Relaxed structures: P63/mmc YCuO2(10-10) on Immm Li2PdO2(001)

2 cells of YCuO2(10-10) on 7 of Li2PdO2(001), with [1-210] along [2-10]; the film is strained by +0.2% and −2.5% in the plane and +1.2% along its normal. The learned potential PET-MAD placed the film on the substrate, for up to three pairs of terminations. DFT then relaxed up to 6 Å on each side of the interface, with the rest of the substrate held and the rest of the film rigid, and the same atoms of each slab alone.

The interface (24 Cu, 70 Li, 118 O, 35 Pd and 24 Y atoms), relaxed in r2SCAN+rVV10:
271
Lattice="-5.9769 3.7321 0 -2.9884 -11.1962 0 0 0 53.76" pbc="T T F"
Li -4.489 -9.336 6.83
Li -7.477 -5.604 6.83
Li -4.489 -5.604 6.83
Li -1.5 -5.604 6.83
Li -4.489 -1.872 6.83
Li -1.5 -1.872 6.83
Li -4.489 1.86 6.83
O -7.473 -7.471 6.961
O -4.485 -7.472 6.961
O -7.473 -3.74 6.961
O -4.485 -3.74 6.961
O -1.496 -3.74 6.961
O -4.485 -0.007 6.961
O -1.496 -0.007 6.961
Pd -5.977 -7.469 8.314
Pd -2.989 -7.469 8.314
Pd -5.977 -3.736 8.314
Pd -2.989 -3.736 8.314
Pd -5.977 -0.005 8.314
Pd -2.989 -0.004 8.314
Pd 0 -0.004 8.314
O -7.472 -7.468 9.716
O -4.484 -7.468 9.716
O -7.472 -3.735 9.716
O -4.484 -3.735 9.716
O -1.495 -3.735 9.716
O -4.484 -0.003 9.716
O -1.495 -0.003 9.716
Li -4.484 -9.334 10.183
Li -7.472 -5.602 10.183
Li -4.484 -5.602 10.183
Li -1.495 -5.602 10.183
Li -4.484 -1.87 10.183
Li -1.495 -1.87 10.183
Li -4.484 1.862 10.183
Li -5.975 -7.467 11.066
Li -2.986 -7.467 11.066
Li -5.975 -3.735 11.066
Li -2.986 -3.735 11.066
Li -5.975 -0.003 11.066
Li -2.986 -0.003 11.066
Li -5.975 3.729 11.066
O -2.988 -9.334 11.52
O -5.977 -5.601 11.52
O -2.988 -5.601 11.52
O -5.977 -1.869 11.52
O -2.988 -1.869 11.52
O -5.977 1.863 11.52
O -2.988 1.863 11.52
Pd -4.483 -9.33 12.902
Pd -7.471 -5.598 12.902
Pd -4.483 -5.598 12.902
Pd -1.494 -5.598 12.902
Pd -4.483 -1.866 12.902
Pd -1.494 -1.866 12.902
Pd -4.483 1.866 12.902
O -2.988 -9.33 14.289
O -5.977 -5.598 14.289
O -2.988 -5.598 14.289
O -5.977 -1.866 14.289
O -2.988 -1.866 14.289
O -5.977 1.866 14.289
O -2.988 1.866 14.289
Li -5.977 -7.464 14.735
Li -2.988 -7.464 14.735
Li -5.977 -3.732 14.735
Li -2.988 -3.732 14.735
Li -5.977 0 14.735
Li -2.988 0 14.735
Li 0 0 14.735
Li -4.483 -9.33 15.648
Li -7.471 -5.598 15.648
Li -4.483 -5.598 15.648
Li -1.494 -5.598 15.648
Li -4.483 -1.866 15.648
Li -1.494 -1.866 15.648
Li -4.483 1.866 15.648
O -7.471 -7.464 16.094
O -4.483 -7.464 16.094
O -7.471 -3.732 16.094
O -4.483 -3.732 16.094
O -1.494 -3.732 16.094
O -4.483 0 16.094
O -1.494 0 16.094
Pd -5.977 -7.464 17.481
Pd -2.988 -7.464 17.481
Pd -5.977 -3.732 17.481
Pd -2.988 -3.732 17.481
Pd -5.977 0 17.481
Pd -2.988 0 17.481
Pd 0 0 17.481
O -7.471 -7.464 18.868
O -4.483 -7.464 18.868
O -7.471 -3.732 18.868
O -4.483 -3.732 18.868
O -1.494 -3.732 18.868
O -4.483 0 18.868
O -1.494 0 18.868
Li -4.483 -9.33 19.314
Li -7.471 -5.598 19.314
Li -4.483 -5.598 19.314
Li -1.494 -5.598 19.314
Li -4.483 -1.866 19.314
Li -1.494 -1.866 19.314
Li -4.483 1.866 19.314
Li -5.977 -7.464 20.228
Li -2.988 -7.464 20.228
Li -5.977 -3.732 20.228
Li -2.988 -3.732 20.228
Li -5.977 0 20.228
Li -2.988 0 20.228
Li 0 0 20.228
O -2.988 -9.33 20.674
O -5.977 -5.598 20.674
O -2.988 -5.598 20.674
O -5.977 -1.866 20.674
O -2.988 -1.866 20.674
O -5.977 1.866 20.674
O -2.988 1.866 20.674
Pd -4.483 -9.33 22.061
Pd -7.471 -5.598 22.061
Pd -4.483 -5.598 22.061
Pd -1.494 -5.598 22.061
Pd -4.483 -1.866 22.061
Pd -1.494 -1.866 22.061
Pd -4.483 1.866 22.061
O -2.997 -9.355 23.449
O -5.988 -5.63 23.441
O -2.986 -5.6 23.422
O -5.968 -1.838 23.444
O -2.981 -1.835 23.449
O -3 1.842 23.458
O -5.969 1.88 23.457
Li -3.001 -7.472 23.837
Li -5.983 -3.736 23.791
Li -2.997 -3.724 23.795
Li -6.015 -7.489 23.943
Li -5.944 0.017 23.942
Li -8.95 -7.463 23.956
Li -2.992 0.001 23.98
Li -4.489 -9.345 24.812
Li -4.491 -5.661 24.771
Li -7.486 -5.571 24.811
Li -1.49 -5.536 24.771
Li -4.469 -1.911 24.798
Li -1.492 -1.831 24.784
Li -4.488 1.852 24.848
O -4.387 -3.822 25.073
O -7.571 -3.64 25.11
O -7.507 -7.465 25.325
O -4.581 -7.527 25.29
O -1.361 -3.638 25.298
O -4.465 -0.053 25.393
O -1.528 0.017 25.364
Pd -5.972 -3.751 26.377
Pd -2.966 -3.789 26.542
Pd -3.002 -7.46 26.585
Pd -6.026 -7.545 26.736
Pd -5.949 0.022 26.781
Pd -2.99 -0.007 26.811
Pd -0.007 -0.005 26.752
O -4.548 -4.097 27.681
O -7.365 -3.508 27.75
Li -1.525 -1.74 27.902
O -4.496 -7.687 28.027
O -1.56 -3.543 28.072
Li -4.373 -2.298 28.119
O -1.47 0.068 28.143
O -7.526 -7.471 28.186
Li -4.654 -5.862 28.197
Li -7.279 -1.675 28.235
Li -3.794 -9.366 28.268
Li -7.147 -5.306 28.315
O -4.488 -0.181 28.26
Li -4.401 1.791 28.33
O -2.616 -8.53 29.633
O -5.756 -5.972 29.836
O -3.86 -2.925 29.837
Cu -7.588 -3.279 30.024
Cu -4.933 -4.373 30.098
O -6.821 -1.624 30.077
Y -4.512 -7.754 30.573
Y -1.902 -3.455 30.592
Y -7.766 -6.445 30.714
Y -4.72 -1.172 30.672
O -5.854 0.527 31.639
O -3.784 -9.688 31.707
O -6.485 -8.036 31.657
O -2.68 -1.475 31.679
Cu -4.653 1.821 31.727
Cu -1.759 0.026 31.769
Cu -6.197 -3.758 32.463
O -7.141 -5.331 32.584
O -4.118 -7.099 32.659
Cu -3.221 -5.575 32.67
O -2.292 -4.069 32.695
O -5.269 -2.185 32.653
Y -3.156 -8.873 33.686
Y -6.126 -7.009 33.702
Y -3.243 -2.285 33.685
Y -6.25 -0.445 33.698
O -5.178 -8.775 34.73
O -8.16 -6.913 34.714
O -1.215 -2.397 34.734
O -4.22 -0.519 34.721
Cu -3.207 0.951 34.704
Cu -6.181 2.808 34.712
O -2.677 -8.027 35.744
O -5.665 -6.161 35.744
Cu -4.697 -4.654 35.747
O -3.727 -3.148 35.744
Cu -7.685 -2.788 35.747
O -6.716 -1.282 35.744
Y -4.695 -7.92 36.777
Y -7.683 -6.054 36.777
Y -1.709 -3.254 36.776
Y -4.697 -1.388 36.776
O -3.725 -9.68 37.809
O -6.714 -7.814 37.809
O -2.679 -1.494 37.809
Cu -1.708 0.012 37.811
O -5.667 0.372 37.809
Cu -4.697 1.878 37.811
O -4.171 -7.094 38.828
Cu -3.203 -5.587 38.831
O -7.159 -5.228 38.828
O -2.233 -4.081 38.828
Cu -6.191 -3.721 38.831
O -5.222 -2.215 38.828
Y -3.2 -8.853 39.861
Y -6.189 -6.987 39.861
Y -3.203 -2.321 39.861
Y -6.191 -0.455 39.861
O -5.219 -8.747 40.893
O -8.208 -6.881 40.893
O -1.185 -2.427 40.893
O -4.173 -0.561 40.893
Cu -3.203 0.945 40.895
Cu -6.191 2.811 40.895
O -2.677 -8.027 41.912
O -5.665 -6.161 41.912
Cu -4.697 -4.654 41.915
O -3.727 -3.148 41.912
Cu -7.685 -2.788 41.915
O -6.716 -1.282 41.912
Y -4.671 -7.889 42.948
Y -7.659 -6.023 42.948
Y -1.731 -3.283 42.947
Y -4.72 -1.417 42.947
Cu -1.708 0.011 43.948
Cu -4.697 1.877 43.948
O -3.719 -9.69 43.95
O -6.707 -7.824 43.95
O -2.684 -1.486 43.95
O -5.672 0.38 43.95
Cu -3.204 -5.587 44.928
Cu -6.193 -3.721 44.928
O -4.176 -7.088 45.014
O -7.164 -5.222 45.014
O -2.228 -4.091 45.01
O -5.217 -2.225 45.01
Y -3.298 -9.005 46.003
Y -6.287 -7.139 46.003
Y -3.106 -2.17 46.002
Y -6.094 -0.304 46.002
O -5.215 -8.747 46.983
O -8.204 -6.881 46.983
O -1.193 -2.432 46.983
O -4.181 -0.566 46.983
Cu -3.204 0.943 46.971
Cu -6.193 2.809 46.971

The strained slab of P63/mmc YCuO2(10-10) alone (24 Cu, 48 O and 24 Y atoms), relaxed in r2SCAN+rVV10:
96
Lattice="-5.9769 3.7321 0 -2.9884 -11.1962 0 0 0 30.72" pbc="T T F"
O -2.692 -8.035 6.704
O -5.679 -6.169 6.705
Cu -4.711 -4.658 6.726
O -3.742 -3.148 6.705
Cu -7.7 -2.793 6.726
O -6.73 -1.283 6.706
Y -4.601 -7.768 7.686
Y -7.588 -5.899 7.686
Y -1.833 -3.417 7.686
Y -4.82 -1.548 7.685
O -3.729 -9.699 8.67
O -6.72 -7.832 8.67
O -2.701 -1.482 8.668
Cu -1.72 0.007 8.742
O -5.691 0.384 8.668
Cu -4.712 1.875 8.741
O -4.183 -7.092 9.737
Cu -3.216 -5.59 9.747
O -7.17 -5.225 9.738
O -2.249 -4.089 9.739
Cu -6.204 -3.723 9.747
O -5.237 -2.222 9.737
Y -3.235 -8.9 10.736
Y -6.223 -7.034 10.736
Y -3.196 -2.279 10.736
Y -6.185 -0.413 10.736
O -5.227 -8.767 11.777
O -8.216 -6.901 11.777
O -1.204 -2.413 11.777
O -4.192 -0.546 11.777
Cu -3.215 0.941 11.769
Cu -6.204 2.808 11.769
O -2.69 -8.03 12.783
O -5.678 -6.163 12.783
Cu -4.71 -4.656 12.785
O -3.741 -3.15 12.783
Cu -7.699 -2.79 12.785
O -6.729 -1.284 12.783
Y -4.708 -7.922 13.815
Y -7.697 -6.056 13.815
Y -1.722 -3.256 13.815
Y -4.71 -1.39 13.815
O -3.739 -9.682 14.848
O -6.727 -7.816 14.848
O -2.692 -1.497 14.848
Cu -1.722 0.009 14.849
O -5.681 0.37 14.848
Cu -4.71 1.876 14.849
O -4.184 -7.096 15.866
Cu -3.216 -5.589 15.869
O -7.173 -5.23 15.866
O -2.247 -4.083 15.867
Cu -6.205 -3.723 15.869
O -5.235 -2.217 15.867
Y -3.214 -8.855 16.899
Y -6.202 -6.989 16.899
Y -3.216 -2.323 16.899
Y -6.205 -0.457 16.899
O -5.233 -8.749 17.931
O -8.221 -6.883 17.931
O -1.198 -2.429 17.932
O -4.187 -0.564 17.932
Cu -3.216 0.943 17.933
Cu -6.205 2.809 17.933
O -2.69 -8.03 18.951
O -5.678 -6.163 18.951
Cu -4.71 -4.656 18.953
O -3.741 -3.15 18.951
Cu -7.699 -2.79 18.953
O -6.729 -1.284 18.951
Y -4.684 -7.891 19.986
Y -7.673 -6.025 19.986
Y -1.745 -3.286 19.986
Y -4.733 -1.419 19.986
O -3.733 -9.692 20.989
O -6.721 -7.826 20.989
O -2.697 -1.488 20.989
Cu -1.722 0.009 20.987
O -5.686 0.378 20.989
Cu -4.71 1.875 20.987
Cu -3.218 -5.59 21.967
O -2.242 -4.094 22.049
Cu -6.206 -3.724 21.967
O -5.23 -2.228 22.049
O -4.189 -7.09 22.053
O -7.178 -5.224 22.053
Y -3.312 -9.007 23.042
Y -6.3 -7.141 23.042
Y -3.119 -2.172 23.041
Y -6.108 -0.306 23.041
O -5.229 -8.749 24.022
O -8.217 -6.883 24.022
O -1.206 -2.434 24.021
O -4.195 -0.568 24.021
Cu -3.218 0.94 24.01
Cu -6.206 2.806 24.01
